Relaxed point defects in SrZrN2 (R-3m)

Each is one defect in a periodic cell, named by the atoms that it adds and removes. Nearby atoms may have rearranged, and its site needn't be the most stable one. Unless it was free, the lattice is the bulk crystal's, which may come from another functional.

Zr in place of one N atom (N31Sr16Zr17, charge +6, atomic moments summing to 0.4 μB), loosely relaxed in r2SCAN:
64
Lattice="6.7457 -3.8946 -5.917 0 7.7892 -5.917 6.7457 3.8946 5.917" pbc="T T T"
N 6.749 2.031 -9.979
N 5.123 4.828 -10.009
N 8.374 4.829 -10.003
Zr 6.747 3.91 -9.354
Sr 6.751 1.937 -5.886
Sr 5.058 4.874 -5.886
Sr 8.441 4.873 -5.885
N 6.748 0.133 -4.18
N 3.492 5.776 -4.176
N 10.006 5.776 -4.177
N 3.347 -0.016 -4.086
N 10.153 -0.017 -4.087
N 1.655 2.901 -4.09
N 5.045 2.91 -4.149
N 8.457 2.909 -4.148
N 11.844 2.901 -4.089
N 6.749 5.873 -4.147
N 5.059 8.794 -4.092
N 8.44 8.794 -4.092
Zr 6.752 -1.345 -2.88
Zr 4.995 1.099 -2.914
Zr 8.501 1.097 -2.915
Zr 3.459 3.783 -2.908
Zr 10.04 3.787 -2.908
Zr 6.748 3.892 -2.903
Zr 2.198 6.519 -2.885
Zr 11.299 6.515 -2.885
Zr 5.198 6.811 -2.919
Zr 8.301 6.808 -2.92
N 3.397 1.961 -1.76
N 6.749 1.982 -1.785
N 10.101 1.96 -1.765
N 5.089 4.846 -1.784
N 8.408 4.848 -1.783
N 6.75 7.762 -1.761
N 5.085 -0.899 -1.743
N 8.414 -0.896 -1.742
N 1.771 4.85 -1.741
N 11.728 4.85 -1.74
N 3.427 7.733 -1.736
N 10.074 7.734 -1.737
Sr 3.383 0.022 0.031
Sr 10.115 0.022 0.029
Sr 1.714 2.918 0.029
Sr 5.083 2.931 0.03
Sr 8.418 2.931 0.027
Sr 11.782 2.919 0.027
Sr 6.748 5.819 0.018
Sr 5.08 8.746 0.025
Sr 8.419 8.745 0.024
Sr 6.749 0.077 0.067
Sr 3.44 5.811 0.064
Sr 10.061 5.812 0.065
N 6.752 3.895 1.811
Zr 6.751 1.958 2.921
Zr 5.068 4.872 2.909
Zr 8.432 4.874 2.911
Zr 3.464 2 2.993
Zr 10.036 1.998 2.992
Zr 6.75 7.686 2.988
N 5.033 2.891 4.154
N 8.466 2.891 4.155
N 6.749 5.888 4.158
Sr 6.748 3.9 5.572

Zr in place of one Sr atom (N64Sr31Zr33, charge +2), loosely relaxed in r2SCAN:
128
Lattice="-13.4913 0 0 -6.7457 -11.6838 0 -6.7457 -3.8946 11.834" pbc="T T T"
Zr -20.236 -11.689 0.304
N -18.742 -10.823 1.506
N -8.245 -10.827 1.509
N -13.497 -1.739 1.511
N -15.169 -10.694 1.78
N -11.817 -10.694 1.78
N -16.847 -7.794 1.779
N -13.495 -7.79 1.799
N -10.144 -7.793 1.782
N -6.752 -7.771 1.778
N -15.17 -4.888 1.778
N -11.817 -4.891 1.78
N -8.436 -4.869 1.776
N -5.062 -4.871 1.775
N -10.107 -1.959 1.779
N -6.75 -1.951 1.775
N -3.395 -1.958 1.777
Zr -13.494 -9.76 2.932
Zr -15.196 -6.801 2.93
Zr -11.789 -6.798 2.929
Zr -16.776 -9.682 2.989
Zr -10.212 -9.684 2.987
Zr -6.749 -9.707 2.955
Zr -8.419 -6.802 2.956
Zr -5.073 -6.797 2.957
Zr -13.495 -3.992 2.989
Zr -10.099 -3.898 2.956
Zr -6.749 -3.892 2.97
Zr -3.396 -3.894 2.956
Zr -11.773 -0.993 2.956
Zr -8.423 -0.99 2.957
Zr -5.064 -0.992 2.957
Zr -1.713 -0.987 2.954
N -20.243 -11.684 4.094
N -16.909 -11.679 4.08
N -13.495 -11.696 4.146
N -10.082 -11.681 4.082
N -18.565 -8.807 4.079
N -15.219 -8.787 4.139
N -11.768 -8.79 4.139
N -8.422 -8.806 4.082
N -16.876 -5.837 4.144
N -13.497 -5.799 4.136
N -10.115 -5.837 4.146
N -6.748 -5.848 4.149
N -15.15 -2.894 4.08
N -11.839 -2.892 4.08
N -8.435 -2.923 4.149
N -5.058 -2.921 4.149
Sr -23.621 -13.638 5.947
Sr -16.855 -13.639 5.948
Sr -18.557 -10.714 5.899
Sr -15.182 -10.726 5.933
Sr -11.806 -10.727 5.932
Sr -8.431 -10.713 5.9
Sr -20.239 -7.779 5.947
Sr -16.882 -7.782 5.933
Sr -13.492 -7.789 5.926
Sr -10.106 -7.782 5.932
Sr -15.195 -4.857 5.933
Sr -11.794 -4.857 5.933
Sr -13.494 -1.942 5.901
Sr -13.493 -13.642 5.957
Sr -8.425 -4.864 5.957
Sr -5.072 -4.863 5.957
N -21.931 -12.662 7.676
N -18.549 -12.662 7.674
N -15.169 -12.668 7.711
N -11.821 -12.669 7.713
N -13.496 -9.759 7.678
N -20.24 -9.733 7.675
N -16.871 -9.739 7.677
N -10.12 -9.74 7.678
N -18.553 -6.802 7.711
N -15.195 -6.812 7.676
N -11.796 -6.812 7.675
N -8.437 -6.804 7.71
N -16.879 -3.908 7.713
N -13.496 -3.893 7.677
N -10.113 -3.907 7.709
N -6.751 -3.896 7.749
Zr -20.24 -11.684 8.86
Zr -16.867 -11.69 8.872
Zr -13.493 -11.661 8.875
Zr -10.12 -11.689 8.872
Zr -18.556 -8.763 8.872
Zr -15.189 -8.764 8.877
Zr -11.798 -8.764 8.878
Zr -8.43 -8.76 8.873
Zr -16.852 -5.85 8.874
Zr -13.493 -5.836 8.878
Zr -10.134 -5.849 8.875
Zr -15.181 -2.92 8.873
Zr -11.802 -2.92 8.874
Zr -25.319 -14.615 8.953
Zr -15.156 -14.617 8.952
Zr -20.24 -5.819 8.953
N -13.495 -7.79 10.044
N -23.601 -13.627 10.065
N -20.239 -13.632 10.051
N -16.88 -13.626 10.064
N -21.925 -10.713 10.051
N -18.554 -10.713 10.051
N -15.175 -10.705 10.051
N -11.815 -10.705 10.05
N -20.24 -7.805 10.064
N -16.856 -7.794 10.052
N -10.133 -7.793 10.05
N -15.174 -4.879 10.05
N -11.813 -4.879 10.05
N -13.495 -13.703 10.175
N -18.606 -4.842 10.173
N -8.385 -4.843 10.169
Sr -21.919 -12.655 11.815
Sr -18.559 -12.654 11.815
Sr -15.183 -12.646 11.825
Sr -11.803 -12.643 11.827
Sr -20.239 -9.746 11.813
Sr -16.864 -9.737 11.816
Sr -13.494 -9.733 11.827
Sr -10.122 -9.737 11.818
Sr -18.543 -6.826 11.824
Sr -15.178 -6.818 11.827
Sr -11.811 -6.818 11.828
Sr -8.446 -6.828 11.825
Sr -16.854 -3.899 11.825
Sr -13.493 -3.898 11.818
Sr -10.132 -3.9 11.825

One N vacancy (N63Sr32Zr32, charge +3), relaxed in r2SCAN:
127
Lattice="-13.4913 0 0 -6.7457 -11.6838 0 -6.7457 -3.8946 11.834" pbc="T T T"
Sr -13.494 -11.67 0.005
Sr -15.174 -8.758 0.016
Sr -11.813 -8.759 0.016
Sr -16.856 -5.847 0.003
Sr -13.494 -5.848 0.016
Sr -10.132 -5.847 0.004
Sr -20.239 -11.683 0.068
N -15.184 -10.711 1.804
N -11.806 -10.71 1.804
N -16.87 -7.79 1.805
N -13.494 -7.788 1.806
N -10.119 -7.79 1.804
N -6.749 -7.798 1.755
N -15.18 -4.864 1.805
N -11.808 -4.863 1.804
N -8.452 -4.877 1.792
N -5.044 -4.877 1.792
N -10.132 -1.942 1.754
N -6.749 -1.926 1.792
N -3.367 -1.942 1.753
N -18.585 -10.726 1.861
N -8.404 -10.727 1.86
N -13.495 -1.91 1.86
Zr -6.748 -9.504 2.86
Zr -11.607 -1.088 2.862
Zr -1.89 -1.088 2.859
Zr -15.118 -12.64 2.989
Zr -11.871 -12.641 2.987
Zr -16.877 -9.741 2.974
Zr -13.493 -9.714 2.975
Zr -10.109 -9.741 2.974
Zr -18.508 -6.767 2.988
Zr -15.162 -6.825 2.976
Zr -11.827 -6.826 2.975
Zr -8.481 -6.767 2.988
Zr -16.885 -3.955 2.988
Zr -10.104 -3.956 2.99
Zr -13.494 -3.881 2.974
Zr -6.749 -3.894 3.007
N -6.748 -5.828 4.142
N -8.424 -2.926 4.141
N -5.072 -2.926 4.141
N -16.893 -11.713 4.156
N -13.494 -11.706 4.153
N -10.093 -11.712 4.156
N -18.592 -8.773 4.157
N -15.18 -8.761 4.167
N -11.807 -8.761 4.167
N -8.395 -8.771 4.155
N -16.886 -5.829 4.153
N -13.493 -5.84 4.167
N -10.102 -5.83 4.154
N -15.191 -2.879 4.157
N -11.794 -2.881 4.155
Sr -15.171 -10.708 5.946
Sr -11.815 -10.709 5.946
Sr -16.861 -7.778 5.947
Sr -13.493 -7.788 5.941
Sr -10.125 -7.78 5.947
Sr -6.747 -7.773 5.932
Sr -15.186 -4.876 5.948
Sr -11.803 -4.875 5.948
Sr -10.109 -1.953 5.933
Sr -3.388 -1.954 5.932
Sr -13.494 -13.64 5.959
Sr -18.492 -10.673 6.037
Sr -8.492 -10.675 6.036
Sr -8.425 -4.861 5.96
Sr -5.071 -4.862 5.959
Sr -13.494 -2.016 6.037
N -21.92 -12.652 7.682
N -18.561 -12.652 7.681
N -15.174 -12.656 7.715
N -11.815 -12.656 7.714
N -20.24 -9.742 7.682
N -16.879 -9.742 7.68
N -13.493 -9.735 7.714
N -10.108 -9.743 7.68
N -18.55 -6.808 7.715
N -15.179 -6.815 7.713
N -11.808 -6.815 7.714
N -8.438 -6.808 7.714
N -16.87 -3.899 7.714
N -13.495 -3.88 7.681
N -10.118 -3.898 7.714
N -6.749 -3.893 7.722
Zr -25.303 -14.607 8.896
Zr -21.935 -14.606 8.901
Zr -18.544 -14.607 8.901
Zr -15.175 -14.607 8.896
Zr -23.617 -11.69 8.9
Zr -20.238 -11.683 8.907
Zr -16.859 -11.689 8.901
Zr -13.493 -11.689 8.887
Zr -21.922 -8.752 8.9
Zr -18.555 -8.752 8.901
Zr -15.173 -8.758 8.889
Zr -11.814 -8.759 8.889
Zr -16.872 -5.838 8.889
Zr -13.494 -5.847 8.889
Zr -10.116 -5.838 8.888
Zr -6.748 -5.834 8.896
N -23.601 -13.624 10.07
N -20.239 -13.627 10.074
N -16.876 -13.623 10.07
N -13.493 -13.628 10.089
N -21.923 -10.71 10.073
N -18.555 -10.71 10.073
N -15.19 -10.707 10.076
N -11.796 -10.707 10.076
N -20.239 -7.8 10.07
N -16.87 -7.798 10.077
N -13.493 -7.788 10.074
N -10.116 -7.798 10.076
N -18.551 -4.868 10.089
N -15.174 -4.859 10.076
N -11.813 -4.858 10.077
N -8.435 -4.868 10.089
Sr -23.599 -15.557 11.813
Sr -16.88 -15.558 11.812
Sr -25.275 -12.654 11.811
Sr -15.204 -12.655 11.811
Sr -13.494 -9.734 11.831
Sr -21.915 -6.836 11.811
Sr -18.565 -6.836 11.812
Sr -15.179 -6.815 11.833
Sr -11.81 -6.815 11.832
